Relaxed point defects in CdMgPtO4 (P4122)

Each is one defect in a periodic cell, named by the atoms that it adds and removes. Nearby atoms may have rearranged, and its site needn't be the most stable one. Unless it was free, the lattice is the bulk crystal's, which may come from another functional.

Cd in place of one O atom (Cd17Mg16O63Pt16, charge +2), loosely relaxed in r2SCAN:
112
Lattice="-12.432 0 0 0 -12.432 0 -6.216 -6.216 8.8124" pbc="T T T"
Mg -12.401 -10.914 0.003
Pt -9.353 -4.689 0.045
Mg -0.032 -4.716 0.036
O -7.76 -12.197 0.123
O -1.585 -12.208 0.117
Pt -9.282 -10.845 0.097
O -7.756 -9.51 0.133
O -7.819 -6.007 0.114
O -1.63 -6.018 0.145
O -7.777 -3.348 0.149
O -1.561 -9.53 0.182
O -1.602 -3.328 0.182
Cd -4.549 -1.566 0.999
Cd -10.915 -7.761 1.143
Cd -4.657 -7.752 1.071
Cd -10.866 -1.554 1.106
O -2.903 -10.86 1.994
O -6.398 -10.834 1.989
O -6.382 -4.665 2.047
O -9.063 -4.632 2.039
O -2.917 -4.635 1.998
Mg -7.397 -12.586 2.053
Mg -1.529 -12.452 2.142
O -12.627 -10.821 2.077
Pt -7.772 -9.35 2.124
O -12.666 -4.631 2.085
Pt -1.563 -9.316 2.193
Mg -13.977 -6.213 2.21
Mg -7.702 -6.232 2.187
Pt -13.978 -3.112 2.2
Pt -7.675 -3.139 2.171
O -12.64 -14.034 2.321
O -8.997 -13.977 2.303
O -6.404 -7.859 2.335
O -9.085 -7.785 2.349
O -6.25 -1.711 2.329
O -2.876 -13.992 2.395
O -12.677 -7.806 2.353
O -2.92 -7.799 2.406
Cd -9.712 -11.143 2.822
Cd -4.679 -10.863 3.289
Cd -10.878 -4.672 3.269
Cd -4.652 -4.667 3.33
O -7.777 -12.566 4.105
Cd -12.125 -10.867 4.145
O -13.991 -15.315 4.221
O -7.721 -15.32 4.194
O -14.002 -9.148 4.238
O -7.792 -9.137 4.174
O -7.792 -6.427 4.25
Mg -12.396 -14 4.341
Pt -9.228 -13.962 4.316
O -13.964 -12.581 4.263
O -10.68 -12.544 4.315
O -14.061 -6.424 4.28
Mg -6.14 -13.952 4.394
Pt -15.506 -13.941 4.419
Pt -15.555 -7.765 4.433
Pt -9.295 -7.751 4.369
Mg -12.432 -7.665 4.39
Mg -6.215 -7.737 4.413
O -10.77 -15.296 4.521
O -10.811 -9.131 4.519
O -10.804 -6.423 4.508
O -4.573 -15.313 4.611
O -4.584 -12.603 4.571
O -4.658 -9.125 4.629
O -4.611 -6.431 4.567
Cd -7.726 -10.88 5.506
Cd -13.983 -4.663 5.507
Cd -7.707 -4.676 5.498
Cd -14.319 -10.896 5.615
O -9.477 -13.977 6.339
O -15.729 -13.978 6.441
O -12.156 -13.988 6.368
O -12.209 -7.807 6.43
O -9.528 -7.793 6.399
Pt -10.84 -15.515 6.544
O -6.002 -14.051 6.459
O -12.217 -10.859 6.489
Pt -10.877 -9.315 6.549
O -15.772 -7.811 6.457
O -6.02 -7.785 6.483
Pt -17.071 -15.535 6.634
Mg -10.847 -12.449 6.582
Mg -10.894 -6.197 6.564
O -12.18 -17.014 6.683
Mg -4.763 -12.461 6.66
Pt -4.737 -9.316 6.656
Mg -17.12 -6.211 6.651
O -15.727 -17.07 6.835
O -9.502 -17.055 6.755
O -5.97 -17.039 6.762
O -9.529 -10.859 6.752
O -6.053 -10.834 6.797
O -15.905 -10.889 6.884
Cd -13.903 -13.944 7.642
Cd -7.752 -13.977 7.709
Cd -13.962 -7.753 7.69
Cd -7.77 -7.765 7.714
O -10.814 -18.428 8.625
O -10.828 -15.724 8.567
O -10.856 -12.229 8.608
O -10.894 -9.562 8.559
O -17.011 -18.413 8.736
Mg -12.387 -17.104 8.734
O -17.047 -15.739 8.659
O -17.085 -12.224 8.734
O -17.114 -9.551 8.679
Pt -9.309 -17.097 8.778
Mg -12.435 -10.943 8.792
Pt -9.341 -10.9 8.787

Cd in place of one O atom (Cd17Mg16O63Pt16, charge -2), loosely relaxed in r2SCAN:
112
Lattice="-12.432 0 0 0 -12.432 0 -6.216 -6.216 8.8124" pbc="T T T"
Mg -6.268 -10.912 0.027
Mg -12.424 -4.719 0.035
Pt -9.338 -4.724 0.038
Pt -3.083 -4.665 0.004
O -1.628 -12.222 0.089
Pt -9.379 -11.014 0.108
O -1.597 -9.536 0.125
O -7.818 -6.054 0.119
O -7.779 -3.38 0.138
O -7.783 -12.314 0.216
O -1.584 -5.999 0.161
O -1.548 -3.31 0.184
O -7.866 -9.626 0.296
Cd -10.801 -7.872 1.109
Cd -4.615 -7.741 1.105
Cd -10.82 -1.554 1.11
Cd -4.559 -1.537 1.061
O -12.604 -10.816 1.931
O -2.883 -10.845 1.991
O -9.047 -4.663 2.039
O -6.36 -4.648 2.014
O -2.862 -4.617 2.028
Mg -7.464 -12.595 2.149
Mg -13.924 -12.415 2.134
O -6.409 -10.906 2.101
O -12.613 -4.598 2.087
Pt -13.943 -9.31 2.152
Mg -13.907 -6.203 2.217
Mg -7.641 -6.248 2.204
Pt -7.668 -3.153 2.177
Pt -13.929 -3.074 2.205
O -12.602 -13.988 2.329
Pt -7.769 -9.388 2.321
O -12.597 -7.804 2.32
O -6.271 -1.704 2.347
O -9.014 -14.022 2.369
O -2.832 -13.954 2.378
O -9.057 -7.772 2.438
O -2.837 -7.776 2.393
O -6.256 -7.642 2.357
Cd -9.771 -11.085 2.777
Cd -4.648 -10.867 3.31
Cd -4.654 -4.68 3.336
Cd -10.836 -4.641 3.305
Cd -12.117 -10.821 4.056
O -7.675 -15.372 4.185
O -13.936 -15.26 4.21
O -7.76 -12.629 4.201
O -13.948 -9.144 4.217
O -13.929 -12.503 4.26
O -7.731 -9.042 4.335
O -13.986 -6.426 4.261
O -7.765 -6.374 4.277
Pt -9.266 -13.975 4.395
Mg -6.164 -13.969 4.422
Pt -15.499 -13.921 4.41
Mg -12.396 -13.903 4.388
O -10.752 -12.515 4.43
Pt -15.507 -7.76 4.415
Mg -12.401 -7.678 4.395
Pt -9.29 -7.703 4.442
Mg -6.168 -7.686 4.36
O -10.834 -6.383 4.55
O -4.595 -6.429 4.543
O -10.851 -15.285 4.58
O -4.649 -15.323 4.572
O -4.611 -12.611 4.571
O -10.819 -9.09 4.6
O -4.626 -9.119 4.618
Cd -7.732 -10.888 5.49
Cd -13.978 -4.631 5.462
Cd -7.762 -4.647 5.515
Cd -14.168 -10.867 5.717
O -15.747 -14.004 6.436
O -9.548 -13.973 6.423
O -15.751 -7.817 6.435
O -5.987 -7.795 6.448
O -12.23 -13.97 6.458
O -6.038 -14.008 6.48
O -12.225 -7.79 6.467
O -9.55 -7.742 6.47
O -15.807 -4.62 6.51
Pt -4.676 -15.553 6.576
Pt -10.913 -15.506 6.605
Mg -4.754 -12.475 6.649
Mg -10.889 -12.409 6.605
Pt -10.881 -9.293 6.625
Pt -4.707 -9.324 6.639
Mg -10.951 -6.182 6.606
Mg -4.664 -6.186 6.566
O -6.009 -17.056 6.724
O -12.216 -10.818 6.75
O -9.571 -17.052 6.771
O -12.251 -17.011 6.76
O -9.516 -10.835 6.791
O -6.036 -10.837 6.796
O -15.874 -10.916 6.867
Cd -7.773 -13.95 7.707
Cd -13.983 -7.773 7.715
Cd -7.722 -7.77 7.676
Cd -13.987 -14.116 7.768
O -17.069 -15.817 8.596
O -10.881 -15.741 8.623
O -10.789 -12.218 8.643
O -10.844 -9.544 8.643
O -17.114 -6.109 8.599
O -10.869 -18.42 8.667
Mg -6.204 -17.166 8.739
O -17.073 -12.267 8.741
O -17.085 -9.566 8.674
Pt -9.348 -17.099 8.785
Mg -12.413 -10.965 8.801

Cd in place of one O atom (Cd17Mg16O63Pt16, charge +1, atomic moments summing to 0.9 μB), loosely relaxed in r2SCAN:
112
Lattice="-12.432 0 0 0 -12.432 0 -6.216 -6.216 8.8124" pbc="T T T"
Pt -9.348 -4.701 0.041
Mg -0.021 -4.718 0.026
O -1.598 -12.21 0.112
Pt -9.329 -10.919 0.095
O -7.817 -6.021 0.107
O -1.621 -6.011 0.135
O -7.774 -3.359 0.15
O -7.77 -12.245 0.152
O -7.81 -9.557 0.206
O -1.565 -9.536 0.171
O -1.589 -3.322 0.173
Cd -4.565 -1.56 1.011
Cd -10.862 -7.811 1.12
Cd -4.651 -7.741 1.078
Cd -10.864 -1.556 1.096
O -6.407 -10.856 2.039
O -2.892 -10.857 1.999
O -9.061 -4.642 2.036
O -6.38 -4.648 2.045
O -2.903 -4.633 1.993
Mg -7.423 -12.581 2.079
Mg -1.52 -12.449 2.137
O -12.612 -10.833 2.064
O -12.653 -4.622 2.075
Pt -7.778 -9.36 2.214
Pt -1.54 -9.319 2.179
Mg -13.953 -6.214 2.197
Mg -7.679 -6.239 2.19
Pt -13.969 -3.105 2.192
Pt -7.685 -3.137 2.174
O -12.633 -14.027 2.322
O -9.015 -13.984 2.319
O -12.643 -7.813 2.331
O -6.341 -7.755 2.345
O -6.266 -1.707 2.336
O -2.87 -13.986 2.384
O -9.079 -7.773 2.392
O -2.886 -7.8 2.39
Cd -9.725 -11.127 2.783
Cd -4.672 -10.861 3.288
Cd -10.871 -4.669 3.27
Cd -4.645 -4.669 3.325
O -7.778 -12.589 4.136
Cd -12.102 -10.854 4.135
O -13.983 -15.306 4.208
O -7.733 -15.319 4.196
O -13.975 -9.153 4.226
O -7.763 -9.085 4.248
Pt -9.243 -13.967 4.331
O -13.958 -12.574 4.256
O -10.7 -12.551 4.342
O -14.032 -6.428 4.258
O -7.793 -6.405 4.268
Mg -12.399 -13.988 4.352
Pt -15.504 -13.937 4.411
Mg -6.15 -13.942 4.402
Pt -15.531 -7.767 4.417
Mg -12.417 -7.662 4.383
Pt -9.291 -7.727 4.402
Mg -6.19 -7.713 4.387
O -10.792 -15.299 4.532
O -10.816 -9.108 4.539
O -10.812 -6.403 4.527
O -4.584 -6.435 4.544
O -4.583 -15.295 4.58
O -4.579 -12.601 4.57
O -4.637 -9.122 4.621
Cd -7.727 -10.876 5.497
Cd -13.983 -4.66 5.491
Cd -7.737 -4.659 5.506
Cd -14.304 -10.898 5.615
O -15.728 -13.985 6.431
O -12.183 -13.988 6.392
O -9.494 -13.981 6.353
O -15.756 -7.816 6.439
O -12.217 -7.803 6.436
O -9.539 -7.775 6.435
O -6.018 -14.029 6.458
O -12.217 -10.85 6.496
O -6.001 -7.784 6.462
Pt -17.082 -15.538 6.6
Pt -10.862 -15.515 6.56
Mg -10.857 -12.447 6.581
Pt -10.879 -9.304 6.561
Pt -4.724 -9.315 6.645
Mg -10.918 -6.189 6.585
Mg -4.67 -6.196 6.607
O -15.762 -17.056 6.683
O -12.204 -17.009 6.71
O -5.986 -17.038 6.73
Mg -4.761 -12.466 6.658
O -9.526 -17.054 6.766
O -9.53 -10.849 6.75
O -6.044 -10.832 6.788
O -15.896 -10.896 6.879
Cd -13.93 -14.026 7.698
Cd -7.755 -13.977 7.707
Cd -13.967 -7.759 7.699
Cd -7.742 -7.762 7.697
O -10.836 -18.418 8.647
O -17.068 -15.773 8.619
O -10.845 -15.726 8.582
O -10.843 -12.221 8.6
O -10.891 -9.56 8.571
O -17.059 -18.471 8.665
O -17.079 -12.239 8.735
O -17.106 -9.558 8.672
Mg -18.621 -17.148 8.785
Mg -12.433 -17.102 8.775
Pt -9.323 -17.095 8.786
Mg -12.433 -10.954 8.79
Pt -9.333 -10.893 8.782

Cd in place of one O atom (Cd17Mg16O63Pt16, charge -1, atomic moments summing to 0.9 μB), loosely relaxed in r2SCAN:
112
Lattice="-12.432 0 0 0 -12.432 0 -6.216 -6.216 8.8124" pbc="T T T"
Mg -6.264 -10.902 0.027
Mg -12.435 -4.718 0.035
Pt -9.343 -4.718 0.041
O -1.617 -12.216 0.105
Pt -9.377 -11.01 0.101
O -7.821 -6.044 0.111
O -7.778 -3.376 0.142
O -7.78 -12.304 0.21
O -1.576 -9.538 0.159
O -1.599 -5.999 0.155
O -1.56 -3.31 0.185
O -7.868 -9.621 0.296
Cd -10.803 -7.87 1.107
Cd -4.624 -7.73 1.1
Cd -10.83 -1.557 1.109
Cd -4.559 -1.545 1.051
O -12.59 -10.826 1.995
O -2.875 -10.849 2.007
O -9.047 -4.657 2.039
O -6.363 -4.641 2.021
O -2.872 -4.62 2.019
Mg -7.449 -12.594 2.139
Mg -13.924 -12.427 2.141
O -6.413 -10.896 2.102
O -12.625 -4.603 2.087
Pt -13.942 -9.316 2.17
Mg -13.916 -6.206 2.21
Mg -7.644 -6.244 2.199
Pt -13.94 -3.081 2.204
Pt -7.672 -3.146 2.178
O -12.607 -14.002 2.334
Pt -7.776 -9.379 2.319
O -12.601 -7.812 2.321
O -6.266 -1.706 2.349
O -9.015 -14.009 2.363
O -2.84 -13.959 2.385
O -9.061 -7.766 2.441
O -2.84 -7.789 2.393
O -6.26 -7.637 2.363
Cd -9.756 -11.112 2.759
Cd -4.655 -10.869 3.303
Cd -4.649 -4.679 3.335
Cd -10.844 -4.644 3.295
Cd -12.097 -10.825 4.099
O -7.693 -15.354 4.191
O -13.949 -15.269 4.213
O -7.763 -12.621 4.193
O -13.933 -9.154 4.226
O -13.926 -12.52 4.265
O -7.737 -9.034 4.334
O -13.995 -6.432 4.258
O -7.782 -6.382 4.284
Pt -9.261 -13.971 4.386
Mg -6.16 -13.955 4.422
Pt -15.497 -13.921 4.416
Mg -12.395 -13.932 4.387
O -10.757 -12.524 4.422
Pt -15.502 -7.771 4.415
Mg -12.398 -7.663 4.393
Pt -9.29 -7.702 4.442
Mg -6.165 -7.691 4.361
O -4.566 -6.446 4.537
O -10.835 -15.291 4.579
O -4.619 -15.3 4.567
O -4.596 -12.605 4.58
O -10.825 -9.082 4.587
O -4.618 -9.122 4.62
O -10.823 -6.378 4.554
Cd -7.734 -10.883 5.491
Cd -13.971 -4.639 5.47
Cd -7.767 -4.643 5.521
Cd -14.219 -10.884 5.692
O -15.743 -13.998 6.439
O -9.534 -13.976 6.414
O -15.745 -7.823 6.433
O -5.984 -7.791 6.445
O -12.222 -13.978 6.453
O -6.04 -14.011 6.476
O -12.223 -7.789 6.464
O -9.549 -7.745 6.474
O -15.806 -4.619 6.51
Pt -10.902 -15.507 6.606
Pt -4.672 -15.55 6.576
Mg -10.881 -12.423 6.601
Pt -10.882 -9.289 6.608
Pt -4.711 -9.323 6.642
Mg -10.944 -6.178 6.614
Mg -4.658 -6.188 6.57
O -6.006 -17.055 6.719
Mg -4.762 -12.475 6.661
O -12.224 -10.821 6.658
O -9.561 -17.05 6.786
O -12.241 -17.008 6.762
O -9.524 -10.832 6.778
O -6.042 -10.832 6.797
O -15.888 -10.913 6.875
Cd -7.767 -13.959 7.715
Cd -13.979 -7.767 7.718
Cd -7.715 -7.763 7.684
Cd -13.977 -14.114 7.769
O -17.074 -15.817 8.593
O -10.871 -15.735 8.626
O -10.807 -12.211 8.625
O -10.865 -9.547 8.617
O -17.111 -6.107 8.6
O -10.858 -18.413 8.675
O -17.077 -12.261 8.747
O -17.095 -9.565 8.674
Mg -6.195 -17.169 8.756
Pt -9.339 -17.095 8.8
Mg -12.424 -10.962 8.785
Pt -9.311 -10.88 8.806

Pt in place of one O atom (Cd16Mg16O63Pt17, charge +2), loosely relaxed in r2SCAN:
112
Lattice="-12.432 0 0 0 -12.432 0 -6.216 -6.216 8.8124" pbc="T T T"
Pt -3.097 -10.873 0.005
Mg -12.434 -4.74 0.019
Pt -9.33 -4.712 0.02
O -7.764 -12.233 0.066
Pt -9.306 -10.97 0.075
O -7.802 -6.026 0.129
O -1.605 -6.023 0.132
O -1.603 -12.215 0.154
O -1.561 -9.528 0.183
O -7.771 -3.369 0.175
O -1.569 -3.334 0.189
O -7.818 -9.578 0.264
Cd -4.563 -1.551 1.047
Cd -10.853 -7.797 1.148
Cd -4.629 -7.732 1.099
Cd -10.911 -1.587 1.098
Mg -7.435 -12.595 1.992
O -2.891 -10.843 2.025
O -2.879 -4.662 2.006
O -9.07 -4.642 2.026
O -12.65 -10.821 2.052
O -6.407 -10.849 2.068
O -12.635 -4.631 2.072
O -6.382 -4.641 2.061
Mg -13.96 -12.454 2.188
Pt -13.968 -9.308 2.198
Mg -13.933 -6.218 2.205
Mg -7.69 -6.214 2.201
Pt -13.961 -3.125 2.208
Pt -7.707 -3.137 2.192
O -9.061 -14.04 2.296
Pt -7.731 -9.319 2.269
O -6.384 -7.793 2.325
O -12.64 -14.045 2.355
O -2.873 -14.019 2.412
O -12.631 -7.81 2.357
O -9.066 -7.764 2.43
O -2.88 -7.783 2.41
O -6.301 -1.678 2.379
Pt -9.485 -11.152 2.638
Cd -4.651 -10.895 3.323
Cd -10.865 -4.668 3.271
Cd -4.631 -4.712 3.291
O -8.25 -12.22 3.884
Cd -11.807 -10.785 3.987
O -13.984 -15.341 4.235
O -7.767 -15.223 4.207
O -13.966 -9.127 4.235
Pt -9.344 -13.9 4.307
O -14.005 -12.613 4.273
O -7.738 -9.027 4.273
O -14.039 -6.411 4.29
O -7.769 -6.37 4.277
Mg -6.054 -14.098 4.398
Pt -15.503 -13.981 4.432
Mg -12.44 -13.992 4.407
Pt -15.526 -7.765 4.427
Pt -9.284 -7.679 4.443
Mg -6.181 -7.69 4.414
Mg -12.42 -7.635 4.429
O -10.897 -12.656 4.49
O -4.542 -15.396 4.627
O -10.742 -15.334 4.582
O -4.611 -12.667 4.56
O -4.632 -9.119 4.602
O -10.845 -8.993 4.636
O -10.805 -6.366 4.569
O -4.576 -6.428 4.575
Cd -13.957 -4.671 5.539
Cd -7.742 -4.604 5.502
Cd -14.147 -10.894 5.585
Cd -7.751 -10.756 5.569
O -9.508 -13.937 6.349
O -6.007 -14.078 6.446
O -15.764 -7.824 6.446
O -15.726 -14.023 6.457
O -12.211 -14.027 6.458
O -12.206 -7.754 6.5
O -6.004 -7.826 6.478
O -9.524 -7.733 6.473
Pt -10.846 -15.504 6.599
Mg -4.722 -12.485 6.641
Mg -10.912 -12.438 6.609
O -12.203 -10.804 6.607
Pt -10.88 -9.262 6.628
Pt -4.701 -9.346 6.624
Mg -10.899 -6.165 6.628
Mg -4.7 -6.236 6.628
Pt -17.077 -15.566 6.65
O -15.732 -17.056 6.848
O -5.985 -17.062 6.753
O -12.189 -16.992 6.753
O -9.503 -17.038 6.797
O -15.826 -10.906 6.833
O -6.016 -10.879 6.758
O -9.549 -10.833 6.777
Cd -13.948 -14.032 7.747
Cd -7.764 -13.983 7.699
Cd -13.98 -7.831 7.684
Cd -7.734 -7.756 7.738
O -10.832 -15.711 8.618
O -10.834 -12.222 8.637
O -17.09 -9.58 8.643
O -10.869 -9.558 8.634
O -17.046 -18.493 8.667
O -10.836 -18.405 8.694
O -17.057 -15.802 8.675
O -17.054 -12.261 8.707
Mg -18.635 -17.161 8.808
Mg -12.398 -17.072 8.8
Mg -12.423 -10.947 8.799
Pt -9.32 -10.899 8.802

Pt in place of one O atom (Cd16Mg16O63Pt17, charge -2), loosely relaxed in r2SCAN:
112
Lattice="-12.432 0 0 0 -12.432 0 -6.216 -6.216 8.8124" pbc="T T T"
Pt -9.353 -10.945 0.027
Mg -6.245 -10.936 0.041
Mg -0.01 -10.94 0.012
Mg -0.03 -4.76 0.004
Pt -9.367 -4.688 0.012
O -1.676 -6.068 0.124
O -7.85 -5.986 0.122
O -7.829 -12.255 0.162
O -1.59 -12.249 0.153
O -7.835 -9.605 0.21
O -1.598 -9.531 0.153
O -7.836 -3.321 0.176
O -1.551 -3.338 0.185
Cd -3.795 -7.719 0.484
Cd -10.838 -7.806 1.118
Cd -10.903 -1.555 1.132
Cd -4.692 -1.55 1.13
O -9.222 -11.008 2.018
O -12.627 -10.888 2.045
O -2.886 -10.867 2.024
O -9.143 -4.612 2.036
O -6.444 -4.561 2.028
O -2.92 -4.64 1.982
O -6.46 -10.905 2.102
Pt -5.811 -7.723 2.077
O -12.667 -4.652 2.06
Mg -13.94 -12.436 2.208
Mg -7.781 -12.433 2.228
Pt -13.944 -9.331 2.203
Pt -7.722 -9.325 2.233
Mg -13.95 -6.217 2.231
Mg -7.782 -6.128 2.202
Pt -13.981 -3.121 2.2
Pt -7.775 -3.081 2.203
O -6.45 -14.013 2.34
O -12.617 -7.805 2.33
O -12.655 -14.038 2.361
O -9.148 -13.995 2.425
O -2.896 -14.004 2.372
O -9.065 -7.756 2.397
O -2.851 -7.79 2.432
Cd -4.722 -4.865 3.245
Cd -10.913 -10.877 3.309
Cd -4.686 -10.774 3.289
Cd -10.922 -4.65 3.303
O -14.017 -15.332 4.218
O -7.803 -15.304 4.244
O -13.993 -9.093 4.223
O -7.815 -12.651 4.302
O -14.043 -12.631 4.268
O -7.755 -9.051 4.278
O -14.008 -6.395 4.274
O -7.79 -6.401 4.274
Pt -9.346 -13.953 4.434
Pt -3.114 -13.973 4.395
Mg -12.46 -13.937 4.407
Mg -6.19 -13.943 4.369
Mg -12.436 -7.706 4.389
Pt -9.311 -7.722 4.406
O -4.609 -12.614 4.511
Pt -15.528 -7.723 4.48
O -10.841 -6.405 4.532
O -4.618 -15.378 4.553
O -10.886 -15.306 4.568
O -10.877 -12.631 4.552
O -10.859 -9.079 4.568
Mg -6.208 -7.694 4.592
O -4.623 -9.093 4.688
O -4.589 -6.389 4.719
Cd -14.042 -10.867 5.49
Cd -7.758 -10.865 5.479
Cd -14.017 -4.656 5.519
Cd -7.761 -4.643 5.52
O -15.721 -14.026 6.422
O -5.951 -14.035 6.402
O -12.248 -7.788 6.445
O -9.561 -7.769 6.426
O -12.257 -14.037 6.455
O -9.572 -14.003 6.476
O -15.782 -7.819 6.545
Pt -10.933 -15.564 6.591
Pt -4.654 -15.568 6.589
Mg -10.982 -12.391 6.55
Mg -4.69 -12.442 6.589
Pt -10.925 -9.296 6.583
O -6.028 -7.811 6.585
Mg -10.951 -6.212 6.601
O -12.274 -10.792 6.715
O -9.556 -10.816 6.74
Pt -17.146 -9.34 6.689
Mg -17.134 -6.232 6.703
O -15.758 -17.097 6.806
O -12.257 -17.073 6.752
O -9.561 -17.099 6.772
O -6.016 -17.057 6.764
O -15.788 -10.869 6.812
O -6.045 -10.889 6.771
Cd -7.652 -14.001 7.596
Cd -13.969 -7.768 7.722
Cd -7.822 -7.777 7.745
Cd -13.936 -14.022 7.81
O -17.087 -15.776 8.623
O -10.865 -15.812 8.597
O -10.861 -12.131 8.559
O -10.874 -9.501 8.602
O -17.1 -18.472 8.703
O -10.853 -18.471 8.668
O -17.084 -12.271 8.675
O -17.147 -9.575 8.708
Pt -9.333 -17.151 8.803
Mg -12.47 -10.921 8.799
Pt -9.343 -10.857 8.764

Pt in place of one O atom (Cd16Mg16O63Pt17, charge +1, atomic moments summing to 0.9 μB), loosely relaxed in r2SCAN:
112
Lattice="-12.432 0 0 0 -12.432 0 -6.216 -6.216 8.8124" pbc="T T T"
Pt -3.12 -10.883 0.002
Mg -12.424 -4.727 0.015
Pt -9.321 -4.706 0.018
O -7.781 -12.233 0.097
O -1.623 -12.224 0.142
Pt -9.344 -10.941 0.086
O -7.799 -6.026 0.128
O -1.595 -6.015 0.132
O -1.588 -9.535 0.177
O -7.762 -3.364 0.177
O -1.565 -3.329 0.185
O -7.832 -9.566 0.267
Cd -4.563 -1.557 1.041
Cd -4.631 -7.738 1.095
Cd -10.887 -1.559 1.106
Cd -10.844 -7.805 1.15
Mg -7.418 -12.611 2.014
O -12.703 -10.836 2.042
O -2.914 -10.844 2.02
O -2.876 -4.653 2.006
O -9.07 -4.646 2.026
O -6.392 -10.84 2.062
O -12.631 -4.624 2.067
O -6.373 -4.647 2.056
Mg -13.971 -12.452 2.184
Pt -1.56 -9.307 2.191
Mg -13.928 -6.214 2.202
Mg -7.679 -6.215 2.204
Pt -13.956 -3.118 2.206
Pt -7.699 -3.146 2.197
O -9.053 -14.05 2.323
O -12.637 -14.035 2.35
Pt -7.72 -9.303 2.269
O -12.636 -7.817 2.347
O -6.356 -7.758 2.342
O -2.875 -14.015 2.407
O -9.057 -7.754 2.429
O -2.882 -7.761 2.406
O -6.284 -1.7 2.376
Pt -9.366 -11.163 2.629
Cd -4.659 -10.879 3.334
Cd -10.865 -4.672 3.275
Cd -4.629 -4.689 3.301
Cd -11.702 -10.81 3.878
O -8.09 -12.377 4.009
O -13.991 -15.332 4.229
O -7.759 -15.259 4.214
O -13.978 -9.119 4.225
Pt -9.333 -13.946 4.339
O -14.008 -12.616 4.271
O -7.724 -9.022 4.285
O -14.027 -6.406 4.278
O -7.779 -6.373 4.283
Pt -15.514 -13.971 4.428
Mg -12.439 -13.989 4.41
Mg -6.103 -14.038 4.407
Pt -15.523 -7.749 4.424
Mg -12.427 -7.652 4.42
Pt -9.286 -7.692 4.441
Mg -6.174 -7.679 4.412
O -10.876 -12.677 4.52
O -4.577 -15.361 4.616
O -10.791 -15.344 4.583
O -4.613 -12.651 4.562
O -4.627 -9.104 4.607
O -10.853 -9.006 4.635
O -10.813 -6.38 4.561
O -4.577 -6.413 4.572
Cd -7.741 -10.795 5.542
Cd -13.983 -4.663 5.533
Cd -7.755 -4.617 5.516
Cd -14.105 -10.885 5.566
O -15.739 -14.013 6.449
O -9.52 -13.972 6.374
O -15.754 -7.809 6.444
O -12.226 -14.032 6.468
O -6.021 -14.043 6.454
O -12.217 -7.774 6.493
O -5.99 -7.81 6.48
O -9.532 -7.739 6.47
Pt -17.096 -15.554 6.638
Pt -10.872 -15.52 6.601
Mg -4.719 -12.467 6.642
Mg -10.91 -12.445 6.607
O -12.2 -10.816 6.633
Pt -10.882 -9.276 6.624
Pt -4.688 -9.331 6.627
Mg -10.92 -6.178 6.622
Mg -4.688 -6.21 6.624
O -15.748 -17.056 6.799
O -9.528 -17.054 6.794
O -6.001 -17.051 6.752
O -12.213 -17.01 6.752
O -15.804 -10.891 6.825
O -6.008 -10.857 6.763
O -9.539 -10.836 6.776
Cd -13.966 -14.036 7.747
Cd -7.768 -13.982 7.707
Cd -13.983 -7.804 7.701
Cd -7.731 -7.76 7.72
O -10.855 -15.724 8.62
O -10.823 -12.225 8.634
O -17.075 -9.565 8.648
O -10.864 -9.563 8.632
O -17.071 -18.48 8.662
O -10.857 -18.416 8.687
O -17.083 -15.788 8.661
O -17.046 -12.255 8.71
Mg -6.218 -17.159 8.81
Mg -12.432 -17.084 8.8
Mg -12.417 -10.951 8.796
Pt -9.314 -10.9 8.8
